Relaxed structures from a DFT study of Mo(cyclo[CCHCHCHCHCH])(C6H6) adsorbed on Si-terminated Mo5Si3(110)

They can include metastable forms and reference structures, such as a clean host or a free molecule. Learned potentials proposed many of the starting structures, and made any amorphous part.

A slab (C12H11Mo51Si40), relaxed in rev-vdW-DF2 with the first 35 atoms held:
114
Lattice="14.0363 0 0 -6.6495 11.9353 0 0 0 25" pbc="T T F"
Si 1.071 0.597 6
Si 3.213 1.79 6
Si 5.356 2.984 6
Si 7.498 4.177 6
Si 9.64 5.371 6
Si -2.254 6.564 6
Si -0.111 7.758 6
Si 2.031 8.951 6
Si 4.173 10.145 6
Si 6.316 11.339 6
Mo 5.286 0.589 7.01
Mo 10.893 0.604 7.01
Mo 1.141 2.991 7.01
Mo 9.571 2.977 7.01
Mo -0.181 5.364 7.01
Mo 5.425 5.378 7.01
Mo -4.326 7.765 7.01
Mo 4.104 7.751 7.01
Mo -5.648 10.138 7.01
Mo -0.042 10.152 7.01
Si 8.089 0.597 7.129
Si -1.662 2.984 7.129
Si 2.622 5.371 7.129
Si 6.907 7.758 7.129
Si -2.845 10.145 7.129
Mo 2.634 0.311 8.058
Mo -0.491 0.882 8.058
Mo 6.918 2.699 8.058
Mo 3.793 3.269 8.058
Mo -2.833 5.086 8.058
Mo 8.078 5.656 8.058
Mo 1.451 7.473 8.058
Mo -1.674 8.043 8.058
Mo 5.736 9.86 8.058
Mo 2.611 10.43 8.058
Mo 7.037 0.011 9.417
Mo 9.144 1.182 9.42
Si 4.829 1.387 9.376
Si 1.603 2.178 9.371
Mo 11.321 2.4 9.424
Mo -0.602 3.568 9.415
Si 9.119 3.782 9.377
Si 5.884 4.579 9.376
Mo 1.569 4.788 9.415
Mo 3.675 5.958 9.425
Si -0.627 6.169 9.38
Si -3.877 6.961 9.377
Mo 5.847 7.173 9.398
Mo 7.961 8.34 9.436
Si 3.668 8.562 9.379
Si 0.403 9.348 9.368
Mo -1.794 10.735 9.439
Si 7.947 10.923 9.406
Si 4.701 11.736 9.38
Mo -3.902 9.556 9.477
Mo -0.486 0.905 10.7
Mo 6.913 2.662 10.736
Mo 3.791 3.299 10.699
Mo -2.811 5.061 10.708
Mo 8.092 5.686 10.747
Mo 1.476 7.454 10.718
Mo -1.699 8.054 10.74
Mo 2.607 10.455 10.731
Mo 2.584 0.274 10.771
Mo 5.792 9.865 10.762
Mo 5.295 0.584 11.714
Mo 10.871 0.616 11.724
Mo 9.566 2.951 11.717
Mo 1.13 3.053 11.698
Mo -0.169 5.376 11.732
Mo 5.427 5.378 11.723
Mo 4.107 7.759 11.729
Mo 0.002 10.14 11.709
Si 8.073 0.582 11.827
Si -1.659 2.982 11.826
Si 2.637 5.383 11.837
Si 6.838 7.72 11.754
Mo 9.7 7.717 11.813
Mo -5.619 10.096 11.941
Si -2.795 10.142 11.863
Si 3.166 1.852 12.746
Si 6.279 11.437 12.739
Si 5.336 3.007 12.767
Si 7.498 4.168 12.751
Si 9.688 5.288 12.754
Si -2.229 6.516 12.772
Si -0.103 7.763 12.754
Si 2.046 8.944 12.767
Si 4.185 10.15 12.761
Si 1.017 0.785 12.855
H -4.09 8.246 13.818
Mo -3.62 11.451 13.9
C 8.889 8.614 13.976
C -5.325 10.036 14.137
H 5.901 0.695 14.531
H 8.226 6.617 14.554
C 8.01 7.685 14.621
H -0.804 10.136 14.652
C 7.543 10.418 14.903
C 5.039 0.194 14.976
C -1.632 10.721 15.058
H 7.428 11.475 15.158
C 6.917 8.121 15.342
H 3.984 2.055 15.419
C 3.936 0.966 15.46
C 6.681 9.5 15.489
C -2.741 10.074 15.627
H -2.782 8.985 15.665
H 6.252 7.394 15.813
C 2.853 0.321 16.114
H 5.828 9.858 16.069
C -3.808 10.85 16.175
H 2.037 0.904 16.541
H -4.65 10.338 16.639

A slab (C12H11Mo51Si40), relaxed in rev-vdW-DF2 with the first 35 atoms held:
114
Lattice="14.0363 0 0 -6.6495 11.9353 0 0 0 25" pbc="T T F"
Si 1.071 0.597 6
Si 3.213 1.79 6
Si 5.356 2.984 6
Si 7.498 4.177 6
Si 9.64 5.371 6
Si -2.254 6.564 6
Si -0.111 7.758 6
Si 2.031 8.951 6
Si 4.173 10.145 6
Si 6.316 11.339 6
Mo 5.286 0.589 7.01
Mo 10.893 0.604 7.01
Mo 1.141 2.991 7.01
Mo 9.571 2.977 7.01
Mo -0.181 5.364 7.01
Mo 5.425 5.378 7.01
Mo -4.326 7.765 7.01
Mo 4.104 7.751 7.01
Mo -5.648 10.138 7.01
Mo -0.042 10.152 7.01
Si 8.089 0.597 7.129
Si -1.662 2.984 7.129
Si 2.622 5.371 7.129
Si 6.907 7.758 7.129
Si -2.845 10.145 7.129
Mo 2.634 0.311 8.058
Mo -0.491 0.882 8.058
Mo 6.918 2.699 8.058
Mo 3.793 3.269 8.058
Mo -2.833 5.086 8.058
Mo 8.078 5.656 8.058
Mo 1.451 7.473 8.058
Mo -1.674 8.043 8.058
Mo 5.736 9.86 8.058
Mo 2.611 10.43 8.058
Mo 7.036 0.014 9.422
Mo 9.147 1.177 9.425
Si 4.838 1.397 9.379
Si 1.581 2.171 9.384
Mo 11.321 2.399 9.425
Mo -0.61 3.567 9.427
Si 9.121 3.783 9.382
Si 5.884 4.582 9.38
Mo 1.571 4.779 9.425
Mo 3.674 5.955 9.423
Si -0.63 6.166 9.381
Si 10.153 6.967 9.407
Mo 5.847 7.171 9.397
Mo 7.969 8.35 9.423
Si 3.655 8.554 9.379
Si 0.396 9.345 9.379
Mo -3.906 9.554 9.421
Mo -1.789 10.739 9.4
Si 7.936 10.941 9.411
Si 4.711 11.733 9.385
Mo 2.638 0.28 10.748
Mo 6.934 2.677 10.727
Mo 3.785 3.297 10.728
Mo 11.214 5.058 10.726
Mo 8.097 5.695 10.746
Mo 1.463 7.446 10.729
Mo -1.709 8.053 10.732
Mo 2.588 10.451 10.722
Mo -0.497 0.893 10.768
Mo 5.758 9.839 10.756
Mo 5.292 0.599 11.73
Mo 10.844 0.623 11.722
Mo 1.147 3.029 11.727
Mo 9.573 2.967 11.736
Mo -0.165 5.346 11.733
Mo 5.421 5.377 11.729
Si 6.841 7.719 11.732
Mo 4.098 7.755 11.73
Si -2.785 10.188 11.74
Mo -0.044 10.15 11.729
Si 8.071 0.589 11.839
Si 12.376 2.97 11.837
Si 2.637 5.379 11.838
Mo -4.347 7.815 11.874
Mo -5.616 10.116 11.938
Si -2.236 6.529 12.744
Si 1.095 0.643 12.788
Si 3.221 1.818 12.756
Si 5.366 2.991 12.761
Si 7.499 4.191 12.753
Si 9.655 5.354 12.783
Si -0.126 7.759 12.752
Si 2.018 8.948 12.759
Si 4.135 10.165 12.76
Si 6.234 11.372 12.79
C 8.909 9.028 13.831
H 6.814 8.388 14.119
H -3.004 9.51 14.118
C -3.851 8.931 14.497
C 7.819 8.405 14.556
Mo 7.861 10.977 14.6
H 12.475 1.308 15.101
H 0.813 2.048 15.286
C 13.208 0.663 15.589
C -3.651 8.159 15.643
C 0.518 1.08 15.693
C 8.041 7.599 15.69
H 5.134 10.977 15.982
H 7.195 7.07 16.134
H -2.651 8.1 16.077
C 6.168 11.309 16.08
C 1.507 0.213 16.245
C 9.318 7.458 16.218
H 2.554 0.517 16.262
C 7.122 10.519 16.771
C -5.557 10.912 16.826
H 9.487 6.815 17.085
H 6.831 9.545 17.16
H -4.819 10.234 17.253

A slab (C12H11Mo51Si40), relaxed in rev-vdW-DF2 with the first 35 atoms held:
114
Lattice="14.0363 0 0 -6.6495 11.9353 0 0 0 25" pbc="T T F"
Si 1.071 0.597 6
Si 3.213 1.79 6
Si 5.356 2.984 6
Si 7.498 4.177 6
Si 9.64 5.371 6
Si -2.254 6.564 6
Si -0.111 7.758 6
Si 2.031 8.951 6
Si 4.173 10.145 6
Si 6.316 11.339 6
Mo 5.286 0.589 7.01
Mo 10.893 0.604 7.01
Mo 1.141 2.991 7.01
Mo 9.571 2.977 7.01
Mo -0.181 5.364 7.01
Mo 5.425 5.378 7.01
Mo -4.326 7.765 7.01
Mo 4.104 7.751 7.01
Mo -5.648 10.138 7.01
Mo -0.042 10.152 7.01
Si 8.089 0.597 7.129
Si -1.662 2.984 7.129
Si 2.622 5.371 7.129
Si 6.907 7.758 7.129
Si -2.845 10.145 7.129
Mo 2.634 0.311 8.058
Mo -0.491 0.882 8.058
Mo 6.918 2.699 8.058
Mo 3.793 3.269 8.058
Mo -2.833 5.086 8.058
Mo 8.078 5.656 8.058
Mo 1.451 7.473 8.058
Mo -1.674 8.043 8.058
Mo 5.736 9.86 8.058
Mo 2.611 10.43 8.058
Mo 7.037 0.007 9.41
Mo 9.143 1.17 9.412
Si 4.823 1.393 9.366
Si 1.573 2.165 9.363
Mo 11.308 2.387 9.411
Si 9.119 3.782 9.368
Si 5.867 4.576 9.376
Mo 1.568 4.776 9.445
Mo 3.675 5.956 9.427
Si -0.626 6.175 9.372
Si 10.156 6.961 9.378
Mo 5.855 7.175 9.421
Mo 7.958 8.347 9.422
Si 3.651 8.55 9.368
Si 0.408 9.345 9.381
Mo -3.898 9.563 9.428
Mo -1.792 10.732 9.422
Si -6.094 10.961 9.4
Si 4.71 11.733 9.372
Mo -0.631 3.57 9.501
Mo 6.938 2.684 10.701
Mo 3.786 3.256 10.746
Mo -2.8 5.052 10.726
Mo 8.049 5.676 10.735
Mo 1.443 7.44 10.748
Mo -1.682 8.062 10.72
Mo 5.743 9.836 10.726
Mo 2.601 10.441 10.726
Mo 2.642 0.299 10.773
Mo -0.499 0.952 10.799
Mo 5.372 0.539 11.683
Mo 10.847 0.581 11.701
Mo 9.531 2.965 11.705
Mo 1.217 3.068 11.744
Mo 5.423 5.391 11.721
Mo 4.124 7.782 11.712
Mo 9.685 7.782 11.721
Mo -0.024 10.14 11.737
Mo 8.381 10.117 11.747
Si 8.098 0.592 11.83
Mo -0.155 5.421 11.785
Si 6.895 7.756 11.835
Si -2.85 10.139 11.828
Si 12.199 2.894 11.933
Si 2.671 5.422 11.856
Si 9.65 5.357 12.739
Si -2.284 6.587 12.746
Si 6.299 11.323 12.746
Si 1.083 0.57 12.815
Si 3.415 1.633 12.802
Si 5.403 2.918 12.762
Si 7.501 4.171 12.78
Si -0.132 7.8 12.801
Si 2.048 8.941 12.759
Si 4.17 10.15 12.775
C 0.085 3.837 13.609
C -1.314 3.32 13.83
H 0.211 4.941 13.826
C 1.227 3.013 13.915
Mo 3.247 3.921 13.862
H -2.022 4.129 14.074
C 0.957 1.634 14.506
H 5.695 5.725 14.74
H 3.549 6.994 14.706
C 12.598 2.191 14.753
C -0.383 1.412 15.083
H 11.602 1.966 15.144
C 4.782 5.256 15.112
C 3.571 5.974 15.094
H 1.761 1.296 15.176
C 2.38 5.36 15.531
H 1.437 5.908 15.493
H 5.762 3.359 15.589
C 4.814 3.897 15.557
H 13.527 0.561 15.757
C 2.425 4.031 16.046
C 3.634 3.302 16.081
H 1.506 3.565 16.404
H 3.658 2.287 16.477

A slab (C12H11Mo51Si40), relaxed in rev-vdW-DF2 with the first 35 atoms held:
114
Lattice="14.0363 0 0 -6.6495 11.9353 0 0 0 25" pbc="T T F"
Si 1.071 0.597 6
Si 3.213 1.79 6
Si 5.356 2.984 6
Si 7.498 4.177 6
Si 9.64 5.371 6
Si -2.254 6.564 6
Si -0.111 7.758 6
Si 2.031 8.951 6
Si 4.173 10.145 6
Si 6.316 11.339 6
Mo 5.286 0.589 7.01
Mo 10.893 0.604 7.01
Mo 1.141 2.991 7.01
Mo 9.571 2.977 7.01
Mo -0.181 5.364 7.01
Mo 5.425 5.378 7.01
Mo -4.326 7.765 7.01
Mo 4.104 7.751 7.01
Mo -5.648 10.138 7.01
Mo -0.042 10.152 7.01
Si 8.089 0.597 7.129
Si -1.662 2.984 7.129
Si 2.622 5.371 7.129
Si 6.907 7.758 7.129
Si -2.845 10.145 7.129
Mo 2.634 0.311 8.058
Mo -0.491 0.882 8.058
Mo 6.918 2.699 8.058
Mo 3.793 3.269 8.058
Mo -2.833 5.086 8.058
Mo 8.078 5.656 8.058
Mo 1.451 7.473 8.058
Mo -1.674 8.043 8.058
Mo 5.736 9.86 8.058
Mo 2.611 10.43 8.058
Mo 7.038 0.008 9.41
Mo 9.143 1.17 9.412
Si 4.824 1.393 9.366
Si 1.574 2.165 9.363
Mo 11.309 2.387 9.411
Si 9.119 3.782 9.368
Si 5.867 4.577 9.376
Mo 1.568 4.776 9.445
Mo 3.675 5.956 9.427
Si -0.626 6.175 9.373
Si 10.156 6.961 9.378
Mo 5.855 7.175 9.421
Mo 7.958 8.348 9.422
Si 3.651 8.55 9.368
Si 0.408 9.345 9.381
Mo -3.898 9.563 9.428
Mo -1.792 10.732 9.422
Si -6.094 10.961 9.4
Si 4.71 11.734 9.372
Mo -0.63 3.57 9.502
Mo 6.939 2.684 10.701
Mo 3.787 3.256 10.745
Mo -2.799 5.052 10.726
Mo 8.05 5.677 10.735
Mo 1.444 7.44 10.748
Mo -1.681 8.062 10.72
Mo 5.744 9.836 10.726
Mo 2.602 10.442 10.725
Mo 2.643 0.299 10.773
Mo -0.499 0.952 10.799
Mo 5.372 0.539 11.683
Mo 10.848 0.581 11.701
Mo 9.532 2.965 11.705
Mo 1.219 3.069 11.745
Mo 5.424 5.392 11.722
Mo 4.124 7.783 11.711
Mo 9.685 7.782 11.721
Mo -0.024 10.14 11.737
Mo 8.382 10.117 11.747
Si 8.098 0.593 11.83
Mo -0.154 5.421 11.786
Si 6.895 7.757 11.834
Si -2.85 10.139 11.828
Si 12.2 2.894 11.934
Si 2.672 5.423 11.856
Si 9.651 5.357 12.739
Si -2.283 6.587 12.746
Si 6.3 11.323 12.747
Si 1.084 0.57 12.815
Si 3.416 1.634 12.802
Si 5.404 2.918 12.76
Si 7.502 4.171 12.78
Si -0.131 7.8 12.802
Si 2.048 8.941 12.758
Si 4.171 10.15 12.775
C 0.088 3.838 13.61
C -1.311 3.32 13.831
H 0.213 4.942 13.826
C 1.23 3.013 13.917
Mo 3.25 3.922 13.862
H -2.019 4.129 14.076
C 0.961 1.634 14.506
H 5.668 5.777 14.706
H 3.494 6.999 14.71
C 12.601 2.191 14.755
C -0.379 1.413 15.085
H 11.605 1.967 15.148
C 4.772 5.286 15.09
C 3.545 5.979 15.096
H 1.765 1.294 15.175
C 4.841 3.929 15.537
H 1.421 5.863 15.527
H 5.801 3.413 15.555
C 2.376 5.338 15.55
H 13.532 0.562 15.76
C 3.683 3.306 16.076
C 2.457 4.006 16.057
H 1.553 3.519 16.424
H 3.737 2.291 16.47
